Relaxed structures: C2/m Sc2Si2O7(010) on F-43m CdTe(110)

3 cells of Sc2Si2O7(010) on 3 of CdTe(110), with [001] along [1-10]; the film is strained by +3.0% and −1.6% in the plane and −0.2% along its normal. The learned potential PET-MAD placed the film on the substrate, for up to three pairs of terminations. DFT then relaxed up to 6 Å on each side of the interface, with the rest of the substrate held and the rest of the film rigid, and the same atoms of each slab alone.

The interface (30 Cd, 105 O, 30 Sc, 30 Si and 30 Te atoms), relaxed in r2SCAN+rVV10:
225
Lattice="4.6152 0 0 0 19.5807 0 0 0 56" pbc="T T F"
Te 4.613 5.041 6.76
Te 4.613 11.568 6.76
Te 4.613 18.095 6.76
Cd 2.304 3.733 7.566
Cd 2.304 10.26 7.566
Cd 2.304 16.787 7.566
Cd 4.614 6.459 9.18
Cd 4.614 12.986 9.18
Cd 4.614 19.512 9.18
Te 2.305 1.579 9.308
Te 2.305 8.105 9.308
Te 2.305 14.632 9.308
Cd 2.308 3.264 11.57
Te 0 4.895 11.57
Cd 2.308 9.79 11.57
Te 0 11.422 11.57
Cd 2.308 16.317 11.57
Te 0 17.949 11.57
Cd 0 0 13.878
Te 2.308 1.632 13.878
Cd 0 6.527 13.878
Te 2.308 8.159 13.878
Cd 0 13.054 13.878
Te 2.308 14.686 13.878
Cd 2.308 3.264 16.186
Te 0 4.895 16.186
Cd 2.308 9.79 16.186
Te 0 11.422 16.186
Cd 2.308 16.317 16.186
Te 0 17.949 16.186
Cd 0 0 18.493
Te 2.308 1.632 18.493
Cd 0 6.527 18.493
Te 2.308 8.159 18.493
Cd 0 13.054 18.493
Te 2.308 14.686 18.493
Cd 2.308 3.264 20.801
Te 0 4.895 20.801
Cd 2.308 9.79 20.801
Te 0 11.422 20.801
Cd 2.308 16.317 20.801
Te 0 17.949 20.801
Cd 0 0 23.108
Te 2.308 1.632 23.108
Cd 0 6.527 23.108
Te 2.308 8.159 23.108
Cd 0 13.054 23.108
Te 2.308 14.686 23.108
Cd 2.054 3.364 25.26
Cd 2.732 9.906 25.271
Cd 1.96 16.36 25.362
Te 4.301 18.016 25.421
Te 4.377 4.936 25.503
Te 0.454 11.504 25.637
Te 3.591 14.717 27.035
Te 1.265 1.543 27.273
Te 2.469 7.979 27.283
Cd 3.593 19.505 27.88
Cd 0.255 6.427 27.956
Cd 1.727 12.918 27.953
Sc 4.421 3.021 29.396
Sc 1.273 9.548 29.407
Sc 2.785 16.112 29.414
O 4.105 17.809 29.447
O 1.04 4.761 29.464
O 2.528 11.268 29.452
O 1.385 14.532 29.578
O 3.191 1.394 29.716
O 4.6 7.962 29.687
O 4.248 12.914 30.748
O 3.211 3.872 30.845
Si 1.976 4.961 30.796
O 2.756 6.388 30.812
Si 3.466 11.488 30.784
Si 0.408 18.046 30.789
O 1.24 19.445 30.769
Si 2.084 1.251 30.884
O 0.898 2.397 30.924
Si 3.559 7.792 30.908
O 2.361 8.919 30.947
O 0.077 10.398 30.862
Si 0.439 14.316 30.867
O 3.849 15.434 30.941
O 1.605 16.922 30.877
O 2.566 11.416 32.148
O 4.103 17.963 32.139
O 1.066 4.874 32.159
O 1.333 14.419 32.23
O 2.898 1.393 32.29
O 4.415 7.922 32.291
Sc 4.307 3.138 32.513
Sc 1.184 9.659 32.525
Sc 2.713 16.191 32.526
Sc 0.471 6.382 33.495
Sc 2.002 12.913 33.489
Sc 3.549 19.45 33.499
O 0.309 1.603 33.785
O 3.693 4.657 33.782
O 1.838 8.132 33.789
O 0.607 11.194 33.781
O 3.371 14.661 33.787
O 2.145 17.718 33.781
O 2.421 0.569 35.115
Si 1.242 1.69 35.116
O 1.996 3.128 35.117
Si 2.757 4.563 35.116
O 1.582 5.686 35.115
O 3.959 7.096 35.115
Si 2.78 8.216 35.116
O 3.534 9.655 35.117
Si 4.295 11.09 35.116
O 3.12 12.213 35.115
O 0.882 13.623 35.115
Si 4.319 14.743 35.116
O 0.458 16.182 35.117
Si 1.219 17.617 35.116
O 0.043 18.74 35.115
O 3.69 4.656 36.45
O 0.613 11.183 36.45
O 2.152 17.71 36.45
O 0.312 1.594 36.451
O 1.85 8.121 36.451
O 3.389 14.648 36.451
Sc 0.462 6.39 36.738
Sc 2.001 12.917 36.738
Sc 3.539 19.444 36.738
Sc 4.31 3.126 37.731
Sc 1.233 9.653 37.731
Sc 2.772 16.18 37.731
O 2.92 1.392 38.02
O 1.081 4.861 38.019
O 4.458 7.918 38.02
O 2.619 11.387 38.019
O 1.381 14.445 38.02
O 4.158 17.914 38.019
Si 1.988 1.299 39.354
O 0.812 2.423 39.353
O 3.19 3.833 39.353
Si 2.011 4.953 39.354
O 2.765 6.392 39.355
Si 3.526 7.826 39.354
O 2.351 8.95 39.353
O 0.113 10.36 39.353
Si 3.55 11.48 39.354
O 4.304 12.919 39.355
Si 0.449 14.353 39.354
O 3.889 15.477 39.353
O 1.651 16.886 39.353
Si 0.473 18.007 39.354
O 1.227 19.445 39.355
O 2.921 1.393 40.688
O 1.081 4.857 40.69
O 4.459 7.92 40.688
O 2.619 11.384 40.69
O 1.382 14.447 40.688
O 4.158 17.911 40.69
Sc 4.309 3.126 40.977
Sc 1.232 9.653 40.977
Sc 2.77 16.18 40.977
Sc 0.464 6.39 41.97
Sc 2.003 12.917 41.97
Sc 3.541 19.444 41.97
O 0.312 1.597 42.257
O 3.689 4.655 42.258
O 1.85 8.124 42.257
O 0.612 11.182 42.258
O 3.389 14.651 42.257
O 2.15 17.709 42.258
O 2.421 0.569 43.592
Si 1.242 1.69 43.593
O 1.996 3.128 43.594
Si 2.757 4.563 43.593
O 1.582 5.686 43.592
O 3.959 7.096 43.592
Si 2.78 8.216 43.593
O 3.534 9.655 43.594
Si 4.295 11.09 43.593
O 3.12 12.213 43.592
O 0.882 13.623 43.592
Si 4.319 14.743 43.593
O 0.458 16.182 43.594
Si 1.219 17.617 43.593
O 0.043 18.74 43.592
O 0.296 1.591 44.914
O 3.703 4.661 44.914
O 1.835 8.118 44.914
O 0.626 11.188 44.914
O 3.373 14.645 44.914
O 2.165 17.715 44.914
Sc 0.462 6.39 45.239
Sc 2 12.917 45.239
Sc 3.538 19.444 45.239
Sc 4.309 3.126 46.152
Sc 1.232 9.653 46.152
Sc 2.771 16.18 46.152
O 2.926 1.325 46.569
O 1.074 4.928 46.568
O 4.465 7.852 46.569
O 2.612 11.455 46.568
O 1.388 14.379 46.569
O 4.151 17.982 46.568
O 0.776 2.339 47.733
O 3.225 3.916 47.734
O 2.314 8.866 47.733
O 0.148 10.443 47.734
O 3.853 15.393 47.733
O 1.686 16.97 47.734
Si 2.026 1.274 47.941
Si 1.973 4.979 47.941
Si 3.564 7.801 47.941
Si 3.512 11.506 47.941
Si 0.487 14.328 47.941
Si 0.435 18.033 47.941
O 2.768 6.39 48.076
O 4.307 12.917 48.076
O 1.23 19.444 48.076
Sc 4.308 3.127 49.18
Sc 1.231 9.654 49.18
Sc 2.769 16.181 49.18
O 2.876 1.681 49.251
O 1.124 4.571 49.252
O 4.414 8.208 49.251
O 2.662 11.098 49.252
O 1.338 14.735 49.251
O 4.2 17.625 49.252

The strained slab of C2/m Sc2Si2O7(010) alone (105 O, 30 Sc and 30 Si atoms), relaxed in r2SCAN+rVV10:
165
Lattice="4.6152 0 0 0 19.5807 0 0 0 33.6" pbc="T T F"
O 2.883 1.679 6.904
O 1.131 4.563 6.904
O 4.421 8.206 6.903
O 2.669 11.09 6.904
O 1.344 14.733 6.904
O 4.207 17.617 6.904
Sc 4.314 3.121 6.974
Sc 1.238 9.648 6.973
Sc 2.776 16.175 6.973
O 2.776 6.385 8.069
O 4.314 12.912 8.068
O 1.237 19.439 8.069
Si 2.032 1.269 8.214
Si 1.982 4.973 8.214
Si 3.57 7.796 8.214
Si 3.52 11.5 8.214
Si 0.493 14.323 8.214
Si 0.443 18.027 8.214
O 0.778 2.331 8.423
O 3.235 3.911 8.423
O 2.317 8.858 8.423
O 0.159 10.438 8.423
O 3.855 15.385 8.422
O 1.697 16.965 8.423
O 2.928 1.323 9.588
O 1.085 4.919 9.588
O 4.467 7.85 9.588
O 2.623 11.446 9.588
O 1.39 14.376 9.588
O 4.162 17.973 9.588
Sc 4.315 3.121 10.008
Sc 1.238 9.648 10.008
Sc 2.777 16.175 10.008
Sc 0.468 6.385 10.916
Sc 2.006 12.912 10.916
Sc 3.545 19.439 10.916
O 0.303 1.584 11.241
O 3.709 4.657 11.241
O 1.841 8.111 11.241
O 0.632 11.184 11.241
O 3.38 14.638 11.241
O 2.171 17.711 11.241
O 2.427 0.564 12.561
Si 1.248 1.684 12.563
O 2.002 3.123 12.564
Si 2.763 4.558 12.562
O 1.588 5.681 12.562
O 3.965 7.091 12.561
Si 2.787 8.211 12.563
O 3.541 9.65 12.564
Si 4.302 11.085 12.562
O 3.126 12.208 12.562
O 0.889 13.618 12.561
Si 4.325 14.738 12.563
O 0.464 16.177 12.564
Si 1.225 17.611 12.562
O 0.05 18.735 12.562
O 0.318 1.589 13.898
O 3.696 4.651 13.896
O 1.856 8.116 13.898
O 0.62 11.178 13.896
O 3.395 14.643 13.898
O 2.158 17.705 13.896
Sc 0.469 6.384 14.185
Sc 2.007 12.911 14.185
Sc 3.546 19.438 14.185
Sc 4.317 3.121 15.178
Sc 1.24 9.648 15.178
Sc 2.778 16.175 15.178
O 2.926 1.386 15.466
O 1.087 4.855 15.465
O 4.464 7.913 15.466
O 2.626 11.382 15.465
O 1.388 14.44 15.466
O 4.164 17.909 15.465
Si 1.994 1.294 16.801
O 0.819 2.417 16.8
O 3.196 3.827 16.8
Si 2.018 4.948 16.801
O 2.772 6.386 16.802
Si 3.533 7.821 16.801
O 2.357 8.944 16.8
O 0.119 10.354 16.8
Si 3.556 11.475 16.801
O 4.31 12.913 16.802
Si 0.456 14.348 16.801
O 3.896 15.471 16.8
O 1.658 16.881 16.8
Si 0.479 18.002 16.801
O 1.233 19.44 16.802
O 2.927 1.387 18.135
O 1.087 4.852 18.137
O 4.466 7.914 18.135
O 2.626 11.379 18.137
O 1.389 14.441 18.135
O 4.164 17.906 18.137
Sc 4.315 3.121 18.423
Sc 1.238 9.648 18.423
Sc 2.776 16.175 18.423
Sc 0.471 6.384 19.417
Sc 2.009 12.911 19.417
Sc 3.547 19.438 19.417
O 0.318 1.592 19.704
O 3.695 4.65 19.705
O 1.857 8.119 19.704
O 0.618 11.177 19.705
O 3.395 14.646 19.704
O 2.157 17.704 19.705
O 2.427 0.564 21.039
Si 1.248 1.684 21.04
O 2.002 3.123 21.041
Si 2.763 4.558 21.04
O 1.588 5.681 21.039
O 3.965 7.091 21.039
Si 2.787 8.211 21.04
O 3.541 9.65 21.041
Si 4.302 11.085 21.04
O 3.126 12.208 21.039
O 0.889 13.618 21.039
Si 4.325 14.738 21.04
O 0.464 16.177 21.041
Si 1.225 17.611 21.04
O 0.05 18.735 21.039
O 0.302 1.586 22.361
O 3.71 4.655 22.36
O 1.841 8.113 22.361
O 0.633 11.182 22.36
O 3.379 14.639 22.361
O 2.171 17.709 22.36
Sc 0.468 6.384 22.685
Sc 2.006 12.911 22.685
Sc 3.545 19.438 22.685
Sc 4.316 3.121 23.599
Sc 1.239 9.648 23.599
Sc 2.777 16.175 23.599
O 2.932 1.32 24.016
O 1.08 4.923 24.015
O 4.471 7.847 24.016
O 2.619 11.45 24.015
O 1.394 14.374 24.016
O 4.157 17.976 24.015
O 0.782 2.334 25.18
O 3.231 3.911 25.181
O 2.321 8.861 25.18
O 0.154 10.438 25.181
O 3.859 15.387 25.18
O 1.693 16.965 25.181
Si 2.032 1.269 25.388
Si 1.98 4.974 25.388
Si 3.57 7.796 25.388
Si 3.518 11.501 25.388
Si 0.494 14.323 25.388
Si 0.441 18.028 25.388
O 2.775 6.385 25.523
O 4.313 12.912 25.523
O 1.236 19.439 25.523
Sc 4.314 3.122 26.627
Sc 1.237 9.649 26.627
Sc 2.776 16.176 26.627
O 2.882 1.676 26.698
O 1.13 4.566 26.698
O 4.421 8.203 26.698
O 2.668 11.093 26.698
O 1.344 14.73 26.698
O 4.207 17.62 26.698
